Relaxed structures from a DFT study of an O vacancy near the interface of amorphous Al2O3 on amorphous In3GaZn2O8

They can include metastable forms and reference structures, such as a clean host or a free molecule. Learned potentials proposed many of the starting structures, and made any amorphous part.

A periodic cell (Al104Ga20In60O315Zn40, charge +1, net moment 1 μB), relaxed in HSE06:
539
Lattice="11 11 0 -11 11 0 0 0 26.1985" pbc="T T T"
O -3.466 9.406 0.233
O 7.503 9.465 0.194
O 0.303 10.007 0.177
O 0.351 21.067 0.171
In -2.708 3.505 0.405
O 5.415 7.225 0.415
In -2.773 14.498 0.41
O -5.496 7.13 0.585
In 2.597 3.7 0.696
In 2.585 14.717 0.656
Zn -4.044 11.176 0.813
Zn 6.881 11.213 0.771
Zn -7.415 11.297 0.772
Zn 3.61 11.324 0.762
O -1.768 5.174 1.025
O -1.707 16.119 1.045
Ga -5.258 16.352 1.031
Ga -5.267 5.29 1.094
In 3.414 7.44 1.087
In -1.628 9.038 1.083
O -5.014 14.17 1.084
In 3.416 18.443 1.08
O 1.243 18.69 1.099
In -1.657 20.07 1.078
O 1.26 7.727 1.175
O 6.027 14.24 1.217
O 3.881 5.215 1.409
In 0.116 5.957 1.441
O 3.857 16.188 1.42
In 0.128 16.951 1.458
Zn 0.076 2.336 1.611
Zn 0.045 13.395 1.626
O -1.803 2.237 1.72
O -7.752 9.633 1.743
O 3.262 9.639 1.698
O -1.823 13.226 1.711
Zn -9.695 9.716 1.93
Zn 1.316 9.702 1.945
O -7.696 12.988 1.945
O 3.301 13.017 1.906
O 1.043 3.943 2.264
O 1.059 14.934 2.292
O -1.525 7.456 2.41
O -5.14 11.103 2.419
O 5.847 11.124 2.411
O -1.55 18.477 2.4
O -2.15 10.467 2.56
O 8.853 10.477 2.58
O -10.131 11.759 2.601
O 0.863 11.756 2.56
Zn -2.523 5.706 2.749
In -5.618 13.112 2.74
O -4.472 16.744 2.705
Zn -2.527 16.715 2.708
O -4.461 5.69 2.77
In 5.347 13.11 2.807
O -7.133 7.238 3.126
O 3.905 7.256 3.128
Zn 4.146 5.157 3.419
Zn 4.099 16.165 3.433
Ga 10.32 11.049 3.528
Ga -0.689 11.055 3.502
Ga -8.64 12.497 3.506
Ga 2.339 12.513 3.468
Zn -2.123 13.691 3.544
Zn -2.12 2.683 3.552
O 0.583 6.464 3.615
In -6.76 9.399 3.582
O 0.246 9.418 3.641
In 4.252 9.42 3.555
O 0.561 17.466 3.608
O 0.25 20.408 3.634
O -3.834 12.931 3.945
O -1.547 4.467 4.032
O 7.159 12.941 3.96
O -1.569 15.478 4.024
Ga -0.781 7.708 4.117
O -6.227 14.492 4.141
Ga -0.801 18.714 4.108
O -4.877 8.907 4.191
O 6.131 8.927 4.174
In -3.757 10.678 4.158
In 7.26 10.687 4.163
O 4.735 14.508 4.196
In 0.663 4.398 4.317
Zn 2.328 7.073 4.306
O -7.486 11.292 4.311
O 3.544 11.333 4.263
In 0.641 15.397 4.332
Zn 2.294 18.074 4.311
O -0.966 1.453 4.626
In -4.548 6.891 4.606
In 6.444 6.91 4.594
O -0.958 12.456 4.605
O 2.689 5.237 4.828
O 2.651 16.242 4.845
O 1.779 2.556 4.9
O 1.776 13.546 4.884
O -2.443 7.122 5.003
O -2.459 18.134 5.002
O -8.064 8.661 5.236
O 2.943 8.683 5.221
Zn 1.185 9.469 5.391
Zn 1.184 20.466 5.391
O -2.18 10.157 5.583
O 8.832 10.159 5.596
In -4.699 13.873 5.601
In 6.323 13.871 5.635
O -4.121 4.979 5.691
O -4.149 15.991 5.667
O -0.153 8.077 5.896
O -0.157 19.072 5.886
O -4.653 11.482 5.997
Zn 4.337 11.483 6.036
O 6.359 11.476 6.001
In -2.019 4.952 6.072
Zn -6.67 11.496 6.054
In -2.047 15.968 6.059
In 3.13 14.856 6.218
In 3.091 3.893 6.266
O 0.136 4.84 6.29
O -5.836 6.912 6.263
O 5.16 6.929 6.259
O 0.097 15.838 6.294
Zn 1.167 1.578 6.547
In -1.851 12.035 6.478
In 9.163 12.026 6.507
Zn 1.168 12.568 6.533
O -6.496 13.393 6.599
O 4.526 13.365 6.609
O -2.899 13.934 6.74
O -2.878 2.93 6.767
In -2.105 8.391 6.836
In -2.106 19.395 6.845
O -9.846 10.643 6.872
O 1.168 10.636 6.877
Zn 0.381 6.559 7.077
In -7.109 8.231 7.121
In 3.888 8.244 7.121
Zn 0.37 17.557 7.072
Zn -5.131 5.456 7.317
Zn -5.148 16.459 7.306
O -0.402 2.04 7.502
O -0.405 13.028 7.479
O -1.64 6.393 7.645
O -6.676 10.263 7.6
O 4.325 10.271 7.597
O -1.661 17.399 7.639
O 2.13 13.806 7.748
O 2.122 2.809 7.785
O 1.788 7.744 7.873
O 1.787 18.745 7.863
O -3.815 8.718 7.956
O 7.178 8.733 7.961
In -4.551 10.736 8.001
In 6.449 10.749 8.011
O 4.159 4.706 8.082
O 4.179 15.689 8.072
Ga 0.933 9.451 8.232
Ga 0.934 20.453 8.226
O -2.633 11.54 8.397
O 8.37 11.548 8.428
In -6.987 13.509 8.703
In 4.01 13.516 8.699
O -0.815 9.121 8.795
In -3.226 13.761 8.84
O -0.815 20.112 8.771
O -4.171 4.817 8.927
O -5.043 12.697 8.929
O 5.967 12.708 8.934
In 7.787 13.773 8.869
O -4.191 15.81 8.914
In 0.359 2.99 9.134
In 0.362 13.995 9.098
O -6.612 7.995 9.209
O 4.375 8.004 9.213
Zn -2.358 5.587 9.262
Zn -2.377 16.581 9.25
O -1.575 14.825 9.702
O -1.565 3.835 9.752
Zn 2.251 7.497 9.83
O -9.163 9.624 9.835
O 1.833 9.627 9.84
In -7.025 10.069 9.848
Zn 2.249 18.509 9.816
In -4.444 8.118 9.851
In 6.548 8.126 9.852
In 3.967 10.073 9.85
In 4.791 5.213 10.047
O -7.7 12.023 9.971
O 3.299 12.031 9.965
In 4.79 16.217 10.036
O -4.914 10.143 10.167
O 6.078 10.152 10.179
In -1.735 11.088 10.197
In 9.257 11.11 10.234
O -0.1 1.283 10.345
O -0.108 12.289 10.32
Ga -0.875 19.056 10.333
O 1.755 3.777 10.434
O -2.51 7.191 10.419
Ga -0.865 8.057 10.356
O 1.788 14.774 10.377
O -2.518 18.19 10.403
Zn 1.548 11.436 10.649
O 0.499 17.916 10.629
O 0.505 6.916 10.665
Zn -9.444 11.426 10.67
O -6.421 14.26 10.707
O 4.59 14.265 10.708
Zn -5.058 12.649 10.93
O -3.039 12.676 10.883
Zn 5.942 12.66 10.927
O 7.967 12.706 10.923
O 3.187 17.326 11.045
O 3.182 6.315 11.066
O -5.013 6.503 11.138
O 5.98 6.513 11.135
O -1.173 9.517 11.533
O -1.178 20.515 11.518
Ga -8.046 13.835 11.583
Ga 2.956 13.834 11.562
In 1.387 16.344 11.832
In -1.801 3.004 11.935
In 1.379 5.342 11.894
In -1.812 13.985 11.869
O -7.274 9.527 12.015
O 3.715 9.53 12.012
Zn -3.167 6.442 12.176
Zn -3.167 17.427 12.158
In -6.532 7.477 12.292
In 4.459 7.477 12.302
O -8.894 12.354 12.311
O 2.098 12.36 12.291
O -0.179 15.01 12.408
O -0.201 4.048 12.534
O -3.071 15.558 12.61
O -3.043 4.591 12.703
O -4.785 8.534 12.743
O 6.202 8.537 12.745
O -5.641 12.215 12.697
O 5.343 12.213 12.684
Zn -5.481 10.327 12.799
Zn 5.514 10.326 12.776
O 2.881 15.16 12.833
O 2.888 4.15 12.863
O -0.96 1.431 13.322
Ga -1.084 8.977 13.318
O -0.984 12.424 13.297
Ga -1.084 19.978 13.305
O -2.312 7.597 13.538
O -2.318 18.603 13.508
Ga 0.864 1.46 13.623
Ga 0.833 12.47 13.577
In -8.535 9.446 13.661
In 2.458 9.469 13.66
O 0.617 19.399 13.742
O 0.618 8.405 13.77
O 3.39 7.553 14.022
O 0.859 16.697 13.987
O 3.405 18.524 14.014
O 0.906 5.688 14.076
Al -0.066 15.244 14.128
Ga -5.09 13.036 14.217
Ga 5.902 13.004 14.209
Al -3.591 4.213 14.32
Al -0.012 4.231 14.263
O -5.322 14.879 14.257
O 5.622 14.856 14.275
Al -3.486 15.224 14.29
Zn 3.847 4.452 14.403
Zn 3.797 15.489 14.392
O -3.287 13.426 14.464
O 7.704 13.436 14.469
In -3.88 8.533 14.612
In 7.128 8.543 14.601
O -9.643 10.957 14.567
O 1.357 10.997 14.558
O -4.637 10.475 14.695
O 6.364 10.498 14.679
O 0.928 13.917 14.712
O 0.978 2.878 14.781
O -1.581 9.956 14.833
O 9.428 9.952 14.825
Al 0.734 18.101 14.947
Al 0.761 7.12 14.992
O -1.567 15.513 15.015
In -1.856 12.099 15.208
In 9.17 12.104 15.219
O -1.45 4.451 15.299
O -3.705 5.668 15.416
O -3.727 16.708 15.366
O -7.939 9.377 15.733
O 3.06 9.418 15.732
O 4.054 5.795 15.913
O -0.787 7.286 15.891
Al -7.372 7.636 15.862
Al 3.644 7.664 15.858
O 5.622 7.708 15.948
O -5.727 12.582 15.947
O 5.254 12.587 15.938
O 4.047 16.787 15.931
Al -2.032 16.972 15.945
O -0.808 18.268 15.861
Al -2.027 6.011 16.029
O -5.372 7.69 15.962
O 1.906 17.881 16.215
O 3.049 3.542 16.299
O 1.934 6.917 16.266
Al -1.235 8.993 16.313
Al -9.174 10.525 16.27
Al 1.824 10.575 16.259
Al -4.838 11.075 16.316
Al 6.168 11.09 16.303
O 3.004 14.557 16.263
Al -1.232 19.979 16.305
Al -5.242 5.888 16.433
Al 5.769 5.878 16.401
Al 1.203 13.678 16.459
Al 1.263 2.642 16.556
O -2.915 8.473 16.634
O 8.073 8.516 16.626
O -0.589 2.069 16.711
Al 2.407 5.21 16.701
O -0.618 13.097 16.671
Al 2.371 16.213 16.725
O -3.154 11.417 16.806
O 7.849 11.442 16.784
O 0.285 9.772 16.936
O -8.9 12.134 16.878
O 2.033 12.196 16.886
Al 4.551 13.915 16.922
O 0.698 4.353 17.022
Al -6.433 13.877 16.973
O 0.292 20.726 16.95
O 0.652 15.324 17.067
O -5.255 15.207 17.235
O 5.731 15.221 17.248
Al -1.219 3.661 17.262
O -5.5 9.854 17.407
O 5.504 9.887 17.406
Al -1.22 14.593 17.422
Al -4.458 8.299 17.512
Al 6.53 8.302 17.486
O -2.106 16.175 17.529
O -2.101 5.254 17.637
O -2.952 2.956 17.779
O -7.158 7.762 17.887
O 3.862 7.804 17.856
O -2.954 13.906 17.862
O -4.385 6.452 17.996
O -4.379 17.446 17.966
Al -3.732 4.513 18.123
Al -3.727 15.485 18.112
O -8.406 10.268 18.243
O 2.592 10.331 18.217
Al 4.076 9.457 18.331
Al 7.945 12.303 18.315
Al -6.912 9.417 18.359
Al -3.079 12.246 18.362
O 4.206 13.099 18.421
O 2.553 5.332 18.465
O -6.775 13.044 18.466
O 2.536 16.326 18.477
O 1.449 2.606 18.739
Al 0.829 9.681 18.662
Al -8.446 12.145 18.718
Al 2.557 12.206 18.697
Al 0.839 20.651 18.696
Al 2.684 7.015 18.893
O 1.425 13.602 18.878
Al 1.047 4.407 19.004
Al 2.702 17.985 18.985
O -0.771 3.552 19.103
O 6.483 11.69 19.137
Al 1.096 15.398 19.112
O 1.346 8.085 19.173
O 6.801 8.591 19.24
O -4.524 11.618 19.172
O -0.806 14.524 19.212
O 1.32 19.025 19.198
O -4.169 8.594 19.267
O -0.836 9.116 19.282
O -0.844 20.141 19.308
O 0.03 5.836 19.353
O -1.658 11.905 19.377
O 9.318 11.951 19.373
Al -0.104 1.902 19.485
O 0.035 16.786 19.49
O -10.223 11.25 19.552
O 0.788 11.229 19.608
Al -0.116 12.885 19.578
Al -3.767 6.874 19.725
Al -3.8 17.866 19.691
O -3.505 4.823 19.874
Al -1.563 5.105 19.866
Al -0.294 7.475 19.919
Al 5.093 12.648 19.91
O -3.522 15.814 19.864
Al -0.35 18.482 19.932
Al -5.909 12.583 19.978
Al -1.576 16.084 19.974
O -2.088 17.853 20.028
O -2.051 6.885 20.105
O 4.512 9.454 20.136
O -6.48 9.41 20.155
Al 6.371 10.066 20.226
Al -4.627 10.052 20.308
Al -1.518 10.372 20.268
Al 9.487 10.424 20.271
O -7.657 11.941 20.418
O 3.388 11.997 20.379
O 3.392 6.86 20.502
O 3.429 17.8 20.583
O 1.681 4.382 20.878
O -5.068 6.464 20.897
O 5.935 6.493 20.901
O -5.02 13.863 20.925
O 5.942 13.928 20.914
O 1.82 15.341 20.945
O 7.949 10.23 21.038
O -3.021 10.259 21.087
O 0.455 1.969 21.213
Al -6.194 7.831 21.309
Al 4.774 7.829 21.308
O 0.4 12.915 21.329
Al -4.868 15.682 21.259
Al 6.152 15.718 21.305
Al 2.956 5.442 21.43
Al 3.877 10.653 21.447
O -5.434 11.429 21.401
O 5.602 11.474 21.355
O -8.952 9.871 21.543
Al -7.237 10.544 21.496
Al 0.943 11.214 21.478
Al -10.048 11.271 21.508
O -1.169 4.68 21.552
O 0.421 7.312 21.613
O 2.186 9.925 21.594
O -0.543 10.316 21.727
O -1.199 15.668 21.654
Al 2.923 16.528 21.689
O 0.096 18.486 21.66
O 10.393 10.495 21.766
O 4.387 4.572 21.933
O -4.856 8.856 21.979
O 6.035 8.912 21.998
Al 1.378 3.112 22.097
Al 1.322 14.134 22.122
Al 6.6 12.788 22.176
O 4.338 15.553 22.229
Al -4.538 12.782 22.321
Al 1.74 8.34 22.352
Al 1.664 19.223 22.387
Al 0.152 5.658 22.476
O -7.41 8.327 22.591
Al 7.467 9.63 22.627
Al 0.051 16.806 22.552
O 3.56 8.006 22.711
Al -3.463 9.621 22.66
O -2.858 13.32 22.716
O 8.205 13.375 22.661
O -3.833 4.861 22.83
O -3.884 15.873 22.836
O 1.84 17.359 22.815
Al -2.134 4.186 22.962
O 2.09 5.968 22.952
O 2.695 13.38 23.037
O -8.165 13.676 23.038
Al -2.221 15.139 23.014
O 0.497 3.984 23.311
O 3.994 10.93 23.288
O -7.028 11.023 23.286
O 8.869 8.896 23.405
Al -0.578 9.995 23.446
O 0.963 11.375 23.443
O -9.869 11.658 23.374
O 0.596 15.092 23.366
Al -0.685 20.945 23.407
O -2.05 8.893 23.456
O 7.103 11.175 23.511
Al 4.107 14.341 23.494
O -4 11.097 23.593
O 5.525 13.213 23.619
Al -6.794 14.743 23.59
O -1.202 5.901 23.671
O -5.411 13.563 23.712
O 0.739 8.789 23.839
O -1.314 16.913 23.757
O 0.706 19.91 23.848
Al 2.596 11.792 23.877
Al -8.252 12.109 23.904
Al 3.316 6.777 23.975
O -6.058 6.428 24.051
O 4.645 5.634 24.18
Al -4.525 5.732 24.225
Al -6.936 7.882 24.21
Al 5.456 11.359 24.186
Al 8.563 12.55 24.226
Al -5.625 10.742 24.323
Al -2.509 12.492 24.262
Al -4.579 16.691 24.253
Al -1.819 7.353 24.374
Al -1.953 18.392 24.375
O 9.851 11.332 24.487
O -1.685 3.387 24.619
O -1.211 11.31 24.558
O -1.684 14.364 24.627
O -3.744 18.229 24.606
O -3.502 7.066 24.826
O -5.676 9.055 24.803
Al 0.067 3.775 24.98
Al 0.049 14.8 24.995
Al 0.578 0.578 25.257
O 2.608 7.618 25.309
O 4.026 14.384 25.271
O 2.734 19.021 25.336
Al 0.489 11.56 25.375
O -7.045 14.251 25.365
O 2.316 11.545 25.55
O -8.628 11.641 25.533
O -4.48 4.549 25.55
Al 0.916 8.32 25.622
O 7.438 12.822 25.61
Al -5.387 13.45 25.6
Al 0.92 19.421 25.602
Al 6.371 8.347 25.699
O -3.572 12.757 25.661
Al 5.707 13.716 25.679
O -4.263 15.801 25.709
O -0.895 18.843 25.706
O -0.811 7.726 25.757
Al -4.51 8.169 25.804
O -5.829 11.675 25.815
O 0.415 2.265 25.853
O 5.167 11.865 25.852
O 0.436 13.276 25.862
O 1.021 4.885 25.967
O 1.023 15.882 25.992
